Relaxed structures: P-3m1 BaMg2Sb2(10-11) on R3c BiFeO3(11-20)

2 cells of BaMg2Sb2(10-11) on 2 of BiFeO3(11-20), with [11-2-3] along [1-100]; the film is strained by +4.8% and −3.8% in the plane and +0.2% along its normal. The learned potential PET-MAD placed the film on the substrate, for up to three pairs of terminations. DFT then relaxed up to 6 Å on each side of the interface, with the rest of the substrate held and the rest of the film rigid, and the same atoms of each slab alone.

The interface (12 Ba, 28 Bi, 28 Fe, 24 Mg, 84 O and 24 Sb atoms), relaxed in r2SCAN+rVV10:
200
Lattice="-5.5302 7.88 0 -5.6421 -7.88 0 0 0 53.76" pbc="T T F"
O -4.12 -5.546 6.552
O -4.064 2.334 6.552
O -7.563 -1.499 6.711
O -1.976 -1.499 6.711
O -5.107 -3.093 7.027
O -5.051 4.787 7.027
Bi -3.187 -3.768 7.399
Bi -3.131 4.112 7.399
Fe -5.971 -1.65 7.613
Fe -5.916 6.23 7.613
Fe -5.346 -5.827 7.839
Bi -8.552 0.006 7.842
Bi -2.966 0.006 7.842
O -10.904 0.144 7.833
O -5.317 0.144 7.833
Fe -5.289 2.053 7.839
O -6.713 -5.188 8.877
O -6.657 2.692 8.877
O -9.214 -1.735 8.976
O -3.628 -1.735 8.976
O -3.98 -5.224 9.202
O -3.924 2.657 9.202
O -6.431 -1.828 9.441
O -6.375 6.052 9.441
O -7.8 0.372 10.079
O -2.214 0.372 10.079
Fe -8.06 2.246 10.43
Fe -2.474 2.246 10.43
Bi -5.577 -3.923 10.457
Fe -8.113 -1.811 10.484
Fe -2.527 -1.811 10.484
Bi -5.58 -0.035 10.496
Bi -5.521 3.957 10.457
Bi -5.525 7.845 10.496
O -7.856 -3.686 10.846
O -7.8 4.194 10.846
O -6.319 -5.767 11.578
O -6.263 2.113 11.578
O -9.471 -1.316 11.779
O -3.885 -1.316 11.779
O -6.679 -1.29 11.96
O -1.093 -1.29 11.96
O -9.062 2.106 12.107
O -3.476 2.106 12.107
O -5.033 -3.635 12.848
O -4.977 4.245 12.848
Fe -5.309 -5.686 13.232
Bi -8.368 -3.913 13.232
Fe -5.281 -1.746 13.232
Bi -8.34 0.027 13.232
Bi -2.754 0.027 13.232
Fe -5.253 2.194 13.232
Bi -8.312 3.967 13.232
Fe -5.225 6.134 13.232
O -10.591 0.304 13.615
O -5.005 0.305 13.615
O -9.091 -1.834 14.356
O -3.504 -1.834 14.356
O -6.707 -5.229 14.502
O -6.651 2.651 14.502
O -3.914 -5.229 14.74
O -3.858 2.651 14.74
O -6.297 -1.834 14.886
O -6.242 6.046 14.886
O -7.798 0.304 15.627
O -2.212 0.305 15.627
Bi -5.575 -3.913 16.011
Fe -8.074 -1.746 16.011
Fe -2.488 -1.746 16.011
Bi -11.133 0.027 16.011
Bi -5.547 0.027 16.011
Fe -8.046 2.194 16.011
Fe -2.46 2.194 16.011
Bi -5.519 3.967 16.011
O -7.826 -3.635 16.394
O -7.77 4.245 16.394
O -6.325 -5.774 17.135
O -6.269 2.106 17.135
O -9.472 -1.29 17.282
O -3.886 -1.29 17.282
O -6.679 -1.29 17.519
O -1.093 -1.29 17.519
O -9.062 2.106 17.665
O -3.476 2.106 17.665
O -5.033 -3.635 18.406
O -4.977 4.245 18.406
Fe -5.309 -5.686 18.79
Bi -8.368 -3.913 18.79
Fe -5.281 -1.746 18.79
Bi -8.34 0.027 18.79
Bi -2.754 0.027 18.79
Fe -5.253 2.194 18.79
Bi -8.312 3.967 18.79
Fe -5.225 6.134 18.79
O -10.591 0.304 19.173
O -5.005 0.305 19.173
O -9.091 -1.834 19.914
O -3.504 -1.834 19.914
O -6.652 2.745 20.043
O -6.694 -5.26 20.08
O -3.896 -5.207 20.279
O -3.89 2.659 20.316
O -6.303 -1.917 20.437
O -6.249 6.019 20.474
O -7.759 0.283 21.093
O -2.282 0.307 21.16
Bi -5.747 -3.927 21.503
Bi -5.524 0.025 21.526
Fe -8.024 2.149 21.481
Bi -5.5 4.013 21.455
Bi -5.72 -7.731 21.581
Fe -8.124 -1.747 21.643
Fe -2.515 -1.661 21.624
Fe -2.629 2.203 21.792
O -7.906 -3.649 21.927
O -7.725 4.271 22.045
O -6.305 2.043 22.534
O -6.496 -5.835 22.785
O -3.978 -1.543 22.784
O -9.521 -1.11 22.851
O -6.729 -1.219 23.043
O -1.093 -1.089 23.175
O -3.809 1.741 23.187
O -9.048 2.132 23.157
Fe -5.314 -1.908 24.031
Bi -8.321 3.943 24.143
Fe -5.154 6.13 24.144
O -5.144 -3.758 24.244
Fe -5.471 2.378 24.226
O -5.355 4.26 24.152
Fe -5.726 -5.537 24.514
Bi -8.412 0.367 24.475
Bi -2.986 0.48 24.95
O -7.195 2.347 25.186
O -10.251 0.994 25.298
O -4.772 -0.841 25.408
O -7.247 -5.59 25.625
O -9.663 -1.595 25.597
Bi -3.151 4.04 25.614
O -4.329 2.094 25.733
Mg -4.656 -1.539 27.214
Mg -7.012 -5.745 27.572
Ba -6.8 3.32 27.642
Ba -9.868 -0.277 27.795
Sb -4.673 -4.33 27.932
Sb -2.052 -0.648 27.879
Sb -6.578 0.032 28.476
Sb -3.488 3.928 28.507
Mg -4.015 1.017 29.242
Mg -6.648 -2.697 29.309
Mg -4.433 -4.78 30.739
Mg -1.662 -0.898 30.776
Sb -10.361 0.257 31.534
Sb -7.49 4.183 31.559
Ba -6.992 0.593 31.839
Ba -4.154 4.558 31.862
Sb -6.388 -3.068 32.078
Sb -3.567 0.872 32.078
Mg -6.717 -5.908 32.917
Mg -3.896 -1.968 32.917
Mg -10.002 -0.088 34.434
Mg -7.181 3.852 34.434
Sb -7.509 1.01 35.272
Sb -4.688 4.95 35.272
Ba -6.944 -2.62 35.523
Ba -4.123 1.32 35.523
Sb -6.377 -6.248 35.773
Sb -3.556 -2.308 35.773
Mg -3.885 -5.149 36.612
Mg -1.063 -1.209 36.612
Mg -7.169 0.671 38.129
Mg -4.348 4.611 38.129
Sb -7.498 -2.171 38.967
Sb -4.677 1.769 38.967
Ba -6.933 -5.801 39.218
Ba -4.112 -1.861 39.218
Sb -9.075 2.391 39.468
Sb -6.254 6.331 39.468
Mg -9.404 -0.449 40.307
Mg -6.583 3.491 40.307
Mg -7.158 -2.51 41.824
Mg -4.337 1.431 41.824
Sb -4.666 -1.412 42.662
Sb -1.845 2.528 42.662
Ba -4.101 -5.041 42.913
Ba -1.28 -1.101 42.913
Sb -9.059 -0.788 43.191
Sb -6.238 3.152 43.191
Mg -6.551 0.298 44.01
Mg -3.73 4.238 44.01
Mg -7.035 -5.686 45.467
Mg -4.214 -1.747 45.467
Sb -4.587 -4.568 46.362
Sb -1.766 -0.628 46.362
Ba -9.608 -0.302 46.632
Ba -6.787 3.639 46.632
Sb -6.228 -0.037 46.879
Sb -3.407 3.902 46.879
Mg -6.556 -2.852 47.216
Mg -3.735 1.088 47.216

The strained slab of P-3m1 BaMg2Sb2(10-11) alone (12 Ba, 24 Mg and 24 Sb atoms), relaxed in r2SCAN+rVV10:
60
Lattice="-5.5302 7.88 0 -5.6421 -7.88 0 0 0 33.6" pbc="T T F"
Mg -4.514 -1.606 6.965
Mg -1.693 2.334 6.965
Sb -4.84 -4.426 7.273
Sb -2.018 -0.486 7.273
Ba -9.826 -0.216 7.555
Ba -7.005 3.724 7.555
Sb -6.499 0.114 7.795
Sb -3.678 4.054 7.795
Mg -6.862 -2.708 8.698
Mg -4.041 1.232 8.698
Mg -4.52 -4.765 10.15
Mg -1.698 -0.825 10.15
Sb -10.369 0.268 10.981
Sb -7.548 4.208 10.981
Ba -6.979 0.559 11.261
Ba -4.158 4.499 11.261
Sb -6.408 -3.047 11.508
Sb -3.587 0.893 11.508
Mg -6.736 -5.887 12.346
Mg -3.915 -1.947 12.346
Mg -10.021 -0.067 13.864
Mg -7.2 3.873 13.864
Sb -7.529 1.031 14.701
Sb -4.708 4.971 14.701
Ba -6.964 -2.599 14.952
Ba -4.143 1.341 14.952
Sb -6.397 -6.227 15.203
Sb -3.576 -2.287 15.203
Mg -3.904 -5.127 16.041
Mg -1.083 -1.187 16.041
Mg -7.189 0.692 17.558
Mg -4.368 4.632 17.558
Sb -7.518 -2.15 18.396
Sb -4.697 1.79 18.396
Ba -6.953 -5.779 18.647
Ba -4.131 -1.839 18.647
Sb -9.095 2.412 18.897
Sb -6.274 6.352 18.897
Mg -9.423 -0.428 19.736
Mg -6.602 3.512 19.736
Mg -7.178 -2.488 21.253
Mg -4.357 1.452 21.253
Sb -4.685 -1.39 22.091
Sb -1.864 2.55 22.091
Ba -4.12 -5.02 22.342
Ba -1.299 -1.08 22.342
Sb -9.079 -0.766 22.621
Sb -6.258 3.174 22.621
Mg -6.57 0.319 23.439
Mg -3.749 4.259 23.439
Mg -7.055 -5.665 24.896
Mg -4.234 -1.725 24.896
Sb -4.607 -4.547 25.791
Sb -1.786 -0.607 25.791
Ba -9.627 -0.28 26.061
Ba -6.806 3.66 26.061
Sb -6.247 -0.016 26.308
Sb -3.426 3.924 26.308
Mg -6.575 -2.83 26.645
Mg -3.754 1.11 26.645

The interface (12 Ba, 28 Bi, 28 Fe, 24 Mg, 84 O and 24 Sb atoms), relaxed in r2SCAN+rVV10:
200
Lattice="-5.5302 7.88 0 -5.6421 -7.88 0 0 0 53.76" pbc="T T F"
O -6.316 -1.488 6.551
O -6.26 6.392 6.551
O -7.11 2.025 6.721
O -1.523 2.025 6.721
O -4.961 -3.94 7.195
O -4.905 3.94 7.195
Bi -7.514 0.005 7.435
Bi -1.927 0.005 7.435
Bi -8.274 3.822 7.667
Bi -2.688 3.822 7.667
Fe -5.599 -5.568 7.863
Fe -5.279 -2.148 7.867
Fe -5.543 2.312 7.863
Fe -5.223 5.732 7.867
O -5.591 -7.393 8.207
O -5.535 0.487 8.207
O -9.223 -2.069 8.798
O -3.637 -2.069 8.798
O -3.841 -5.309 9.083
O -3.785 2.571 9.083
O -6.805 -4.986 9.198
O -6.749 2.894 9.198
O -6.407 -1.892 9.412
O -6.351 5.988 9.412
O -7.795 0.286 10.093
O -2.209 0.286 10.093
Fe -8.18 -1.726 10.425
Fe -2.594 -1.726 10.425
Bi -5.653 -7.815 10.534
Bi -5.597 0.065 10.534
Fe -8.106 2.179 10.491
Fe -2.52 2.179 10.491
Bi -5.664 -3.787 10.667
Bi -5.608 4.093 10.667
O -7.875 -3.574 10.993
O -7.819 4.306 10.993
O -6.357 -5.764 11.675
O -6.301 2.115 11.675
O -9.47 -1.308 11.792
O -3.884 -1.308 11.792
O -6.679 -1.29 12.019
O -1.093 -1.29 12.019
O -9.062 2.106 12.166
O -3.476 2.106 12.166
O -5.033 -3.635 12.906
O -4.977 4.245 12.906
Fe -5.309 -5.686 13.29
Bi -8.368 -3.913 13.29
Fe -5.281 -1.746 13.29
Bi -8.34 0.027 13.29
Bi -2.754 0.027 13.29
Fe -5.253 2.194 13.29
Bi -8.312 3.967 13.29
Fe -5.225 6.134 13.29
O -10.591 0.304 13.674
O -5.005 0.305 13.674
O -9.091 -1.834 14.414
O -3.504 -1.834 14.414
O -6.707 -5.229 14.561
O -6.651 2.651 14.561
O -3.914 -5.229 14.798
O -3.858 2.651 14.798
O -6.297 -1.834 14.945
O -6.242 6.046 14.945
O -7.798 0.304 15.685
O -2.212 0.305 15.685
Bi -5.575 -3.913 16.069
Fe -8.074 -1.746 16.069
Fe -2.488 -1.746 16.069
Bi -11.133 0.027 16.069
Bi -5.547 0.027 16.069
Fe -8.046 2.194 16.069
Fe -2.46 2.194 16.069
Bi -5.519 3.967 16.069
O -7.826 -3.635 16.453
O -7.77 4.245 16.453
O -6.325 -5.774 17.193
O -6.269 2.106 17.193
O -9.472 -1.29 17.34
O -3.886 -1.29 17.34
O -6.679 -1.29 17.577
O -1.093 -1.29 17.577
O -9.062 2.106 17.724
O -3.476 2.106 17.724
O -5.033 -3.635 18.464
O -4.977 4.245 18.464
Fe -5.309 -5.686 18.848
Bi -8.368 -3.913 18.848
Fe -5.281 -1.746 18.848
Bi -8.34 0.027 18.848
Bi -2.754 0.027 18.848
Fe -5.253 2.194 18.848
Bi -8.312 3.967 18.848
Fe -5.225 6.134 18.848
O -10.591 0.304 19.232
O -5.005 0.305 19.232
O -9.091 -1.834 19.972
O -3.504 -1.834 19.972
O -6.676 -5.218 20.129
O -6.673 2.705 20.071
O -3.9 -5.21 20.373
O -6.324 -1.903 20.434
O -3.863 2.622 20.358
O -6.245 6.065 20.529
O -7.745 0.277 21.191
O -2.228 0.314 21.291
Bi -5.68 -3.887 21.569
Fe -2.456 -1.696 21.621
Bi -5.575 -0.03 21.569
Fe -8.016 2.161 21.591
Bi -5.456 3.996 21.551
Bi -5.614 -7.779 21.717
Fe -8.123 -1.791 21.687
Fe -2.52 2.254 21.741
O -7.875 -3.665 21.906
O -7.71 4.256 22.045
O -6.19 2.017 22.519
O -6.397 -5.704 22.751
O -9.57 -1.379 22.806
O -6.664 -1.401 23.009
O -3.732 -1.458 23.157
O -1.092 -1.2 23.189
O -3.533 1.867 23.346
O -8.911 2.18 23.334
O -5.278 4.11 23.994
Fe -5.361 2.134 24.222
Bi -8.152 4.014 24.218
Fe -5.109 5.988 24.174
O -4.88 -3.694 24.417
Fe -5.433 -1.691 24.356
Bi -2.838 0.136 24.373
Fe -5.626 -5.515 24.489
O -10.666 0.558 24.567
O -4.997 0.213 24.74
Bi -8.579 0.37 24.861
O -6.947 2.327 25.268
Bi -8.05 -3.442 25.649
O -9.583 -1.624 25.633
O -6.978 -5.437 25.774
O -6.455 -2.046 25.888
Mg -6.947 2.521 27.18
Mg -10.142 -1.333 27.453
Ba -4.862 -2.715 27.813
Sb -9.504 1.462 27.784
Sb -6.973 5.387 27.799
Ba -1.761 1.242 27.989
Sb -5.085 0.851 28.422
Sb -8.19 -3.108 28.599
Mg -7.598 -0.15 29.233
Mg -5.018 3.594 29.301
Mg -1.678 -2.135 30.676
Mg -4.425 -6.066 30.75
Sb -4.148 -3.253 31.519
Sb -1.281 0.693 31.53
Ba -4.675 0.36 31.815
Ba -7.502 -3.606 31.887
Sb -8.095 0.065 32.068
Sb -5.274 4.005 32.068
Mg -7.766 2.905 32.907
Mg -4.945 6.845 32.907
Mg -4.482 -2.915 34.424
Mg -1.661 1.025 34.424
Sb -6.974 -4.013 35.262
Sb -4.153 -0.073 35.262
Ba -7.539 -0.383 35.513
Ba -4.718 3.557 35.513
Sb -8.106 3.246 35.763
Sb -5.285 7.186 35.763
Mg -5.069 -5.734 36.602
Mg -2.247 -1.795 36.602
Mg -7.314 -3.674 38.119
Mg -4.493 0.266 38.119
Sb -6.985 -0.832 38.957
Sb -4.164 3.108 38.957
Ba -7.55 2.798 39.207
Ba -4.729 6.738 39.207
Sb -5.408 -5.394 39.458
Sb -2.587 -1.454 39.458
Mg -5.08 -2.554 40.296
Mg -2.259 1.386 40.296
Mg -7.325 -0.494 41.814
Mg -4.504 3.446 41.814
Sb -9.817 -1.591 42.651
Sb -6.996 2.349 42.651
Ba -4.852 -5.842 42.902
Ba -2.031 -1.902 42.902
Sb -5.424 -2.216 43.181
Sb -2.603 1.724 43.181
Mg -7.932 -3.301 43.999
Mg -5.111 0.639 43.999
Mg -10.269 -1.256 45.456
Mg -7.448 2.683 45.456
Sb -9.896 1.565 46.352
Sb -7.075 5.505 46.352
Ba -4.875 -2.702 46.622
Ba -2.054 1.238 46.622
Sb -8.256 -2.966 46.868
Sb -5.434 0.974 46.868
Mg -7.928 -0.151 47.206
Mg -5.106 3.789 47.206

The interface (12 Ba, 28 Bi, 28 Fe, 24 Mg, 84 O and 24 Sb atoms), relaxed in r2SCAN+rVV10:
200
Lattice="-5.5302 7.88 0 -5.6421 -7.88 0 0 0 56" pbc="T T F"
O -9.992 -1.229 7.606
O -4.406 -1.229 7.606
O -9.219 2.045 7.962
O -3.633 2.045 7.962
O -5.086 -3.76 8.609
Bi -8.662 0.028 8.605
Bi -3.075 0.028 8.605
O -5.03 4.12 8.609
Bi -8.365 3.88 8.86
Bi -2.779 3.88 8.86
Fe -5.168 -1.962 9.098
Fe -5.112 5.918 9.098
Fe -5.192 -5.581 9.222
Fe -5.136 2.299 9.222
O -10.581 0.458 9.533
O -4.995 0.458 9.533
O -9.097 -1.979 10.105
O -3.511 -1.979 10.105
O -6.768 -5.181 10.202
O -6.712 2.699 10.202
O -3.821 -5.058 10.528
O -6.327 -1.786 10.543
O -3.765 2.822 10.528
O -6.271 6.094 10.543
O -7.799 0.312 11.367
O -2.213 0.312 11.367
Bi -5.636 -7.803 11.748
Fe -8.101 -1.69 11.69
Fe -2.515 -1.69 11.69
Bi -5.58 0.077 11.748
Fe -8.009 2.195 11.728
Fe -2.423 2.195 11.728
Bi -5.616 -3.778 11.828
Bi -5.56 4.102 11.828
O -7.796 -3.574 12.146
O -7.74 4.306 12.146
O -6.344 -5.706 12.851
O -6.288 2.174 12.851
O -9.471 -1.329 13.013
O -3.885 -1.329 13.013
O -6.679 -1.29 13.213
O -1.093 -1.29 13.213
O -9.062 2.106 13.36
O -3.476 2.106 13.36
O -5.033 -3.635 14.1
O -4.977 4.245 14.1
Fe -5.309 -5.686 14.484
Bi -8.368 -3.913 14.484
Fe -5.281 -1.746 14.484
Bi -8.34 0.027 14.484
Bi -2.754 0.027 14.484
Fe -5.253 2.194 14.484
Bi -8.312 3.967 14.484
Fe -5.225 6.134 14.484
O -10.591 0.304 14.868
O -5.005 0.305 14.868
O -9.091 -1.834 15.608
O -3.504 -1.834 15.608
O -6.707 -5.229 15.755
O -6.651 2.651 15.755
O -3.914 -5.229 15.992
O -3.858 2.651 15.992
O -6.297 -1.834 16.139
O -6.242 6.046 16.139
O -7.798 0.304 16.879
O -2.212 0.305 16.879
Bi -5.575 -3.913 17.263
Fe -8.074 -1.746 17.263
Fe -2.488 -1.746 17.263
Bi -11.133 0.027 17.263
Bi -5.547 0.027 17.263
Fe -8.046 2.194 17.263
Fe -2.46 2.194 17.263
Bi -5.519 3.967 17.263
O -7.826 -3.635 17.647
O -7.77 4.245 17.647
O -6.325 -5.774 18.387
O -6.269 2.106 18.387
O -9.472 -1.29 18.534
O -3.886 -1.29 18.534
O -6.679 -1.29 18.771
O -1.093 -1.29 18.771
O -9.062 2.106 18.918
O -3.476 2.106 18.918
O -5.033 -3.635 19.658
O -4.977 4.245 19.658
Fe -5.309 -5.686 20.042
Bi -8.368 -3.913 20.042
Fe -5.281 -1.746 20.042
Bi -8.34 0.027 20.042
Bi -2.754 0.027 20.042
Fe -5.253 2.194 20.042
Bi -8.312 3.967 20.042
Fe -5.225 6.134 20.042
O -10.591 0.304 20.426
O -5.005 0.305 20.426
O -9.091 -1.834 21.166
O -3.504 -1.834 21.166
O -6.721 -5.257 21.32
O -6.641 2.64 21.354
O -3.908 -5.22 21.538
O -3.858 2.664 21.547
O -6.293 -1.819 21.699
O -6.209 6.029 21.75
O -7.755 0.322 22.38
O -2.189 0.296 22.359
Bi -5.543 0.047 22.697
Bi -5.603 -7.815 22.752
Fe -2.491 -1.724 22.845
Fe -8.07 2.199 22.812
Fe -2.487 2.171 22.826
Bi -5.648 -3.904 22.868
Fe -8.116 -1.725 22.853
Bi -5.558 3.984 22.918
O -7.871 -3.618 23.294
O -7.798 4.258 23.303
O -6.395 -5.775 24.025
O -3.807 -1.094 24.081
O -9.414 -1.026 24.083
O -6.342 2.111 24.09
O -6.645 -1.302 24.277
O -1.087 -1.232 24.375
O -9.157 1.955 24.39
O -3.507 1.957 24.411
O -4.928 -3.518 25.056
O -4.801 4.508 25.126
Fe -5.195 -5.973 25.507
Fe -5.005 -1.657 25.493
Fe -5.06 1.799 25.472
Bi -7.797 0.025 25.592
Fe -4.922 6.362 25.625
Bi -2.94 -4.084 25.687
Bi -2.865 3.909 25.734
Bi -2.363 -0.157 25.78
O -5.447 0.082 26.116
O -5.626 -7.666 26.303
O -3.234 -1.979 26.59
O -8.598 -1.732 26.559
O -4.194 2.615 26.884
O -4.352 -5.208 26.965
Mg -8.237 -1.541 28.499
Mg -5.103 2.488 28.562
Ba -5.463 -6.669 28.903
Sb -7.601 1.295 28.968
Ba -2.904 -2.796 29.157
Sb -5.08 5.305 29.158
Sb -6.219 -3.152 29.513
Sb -3.154 0.705 29.609
Mg -5.738 -0.395 30.37
Mg -2.978 3.582 30.447
Mg -8.062 1.711 31.829
Mg -5.306 5.711 31.926
Sb -10.561 0.638 32.708
Sb -7.78 4.535 32.73
Ba -5.628 -3.654 32.944
Ba -2.776 0.294 32.989
Sb -6.199 -0.012 33.235
Sb -3.378 3.927 33.235
Mg -8.691 -1.112 34.074
Mg -5.87 2.828 34.074
Mg -5.406 -6.932 35.591
Mg -2.585 -2.992 35.591
Sb -5.078 -4.09 36.429
Sb -2.256 -0.15 36.429
Ba -5.643 -0.46 36.679
Ba -2.822 3.48 36.679
Sb -9.031 -0.772 36.93
Sb -6.21 3.168 36.93
Mg -8.702 2.068 37.769
Mg -5.881 6.008 37.769
Mg -5.418 -3.752 39.286
Mg -2.596 0.188 39.286
Sb -5.089 -0.909 40.124
Sb -2.268 3.031 40.124
Ba -8.475 -1.22 40.374
Ba -5.654 2.72 40.374
Sb -9.042 2.409 40.625
Sb -6.221 6.349 40.625
Mg -6.005 -6.571 41.464
Mg -3.183 -2.631 41.464
Mg -5.429 -0.571 42.981
Mg -2.608 3.369 42.981
Sb -7.921 -1.669 43.819
Sb -5.1 2.271 43.819
Ba -8.486 1.961 44.069
Ba -5.665 5.901 44.069
Sb -6.349 -6.233 44.348
Sb -3.528 -2.293 44.348
Mg -6.036 -3.379 45.166
Mg -3.215 0.561 45.166
Mg -8.373 -1.334 46.623
Mg -5.552 2.606 46.623
Sb -8 1.488 47.519
Sb -5.179 5.428 47.519
Ba -5.8 -6.719 47.789
Ba -2.979 -2.779 47.789
Sb -6.359 -3.043 48.035
Sb -3.538 0.897 48.035
Mg -6.031 -0.229 48.373
Mg -3.21 3.711 48.373
